Crystal record: Zr3Se2 (I4/mmm)

The starting structure is a guess, made by putting other elements into a known structure and scaling its cell.

r2SCAN: meta-GGA DFT (our DFT code), gave the structure
PBEsol: plane-wave DFT (our DFT code), relaxed for itself
PET-MAD-S 1.6: machine-learned potential, relaxed for itself

Computing times, on virtual CPUs of a shared AMD EPYC server
Method | k-points | One run
r2SCAN (our DFT code) | 10×10×10 | 50 s on 1 CPU
r2SCAN (VASP) | 10×10×10 | not given
PBEsol (our DFT code) | 10×10×10 | 33 s on 1 CPU
TASK (VASP) | 10×10×10 | not given
r2SCAN+SOC (our DFT code) | 10×10×10 | 1.9 min on 2 CPUs
HSE06 (our DFT code) | 10×10×10 | 1.7 min on 12 CPUs
PET-MAD-S 1.6 | n/a | under 1 s on 1 CPU
One run is the wall time to compute the 5-atom cell from scratch, at fixed geometry with those k-points, plus any analysis of its bands, orbitals and charges, which differs between methods.

The density of states is a broadened average over interpolated bands, and can be 20% or more from the value at the Fermi level itself.

Property | r2SCAN | PBEsol | PET-MAD-S 1.6
Formation energy (eV/atom) | −1.219 | −1.112 | −1.216
Volume per atom (Å³) | 22.37 | 20.82 | 22.12
Bulk modulus (GPa) | n/a | 75 | 74
Density of states at E_F (states/eV per atom) | 0.30 | 0.45 | n/a
Shear modulus (GPa) | n/a | 52 | 42
Debye temperature from elasticity (K) | n/a | 328 | 301
Highest phonon at Γ (cm⁻¹) | n/a | 244 | 215

It has no band gap in r2SCAN, and the states at the Fermi level are mainly Zr d. It has none in HSE06 either.

At 0 K, PBEsol finds no imaginary vibration at the zone centre.

Tetragonal, I4/mmm (No. 139), with a = 3.627 Å, c = 16.997 Å
Se 4e (0, 0, 0.1672)
Zr 2a (0, 0, 0), 4e (0, 0, 0.3902)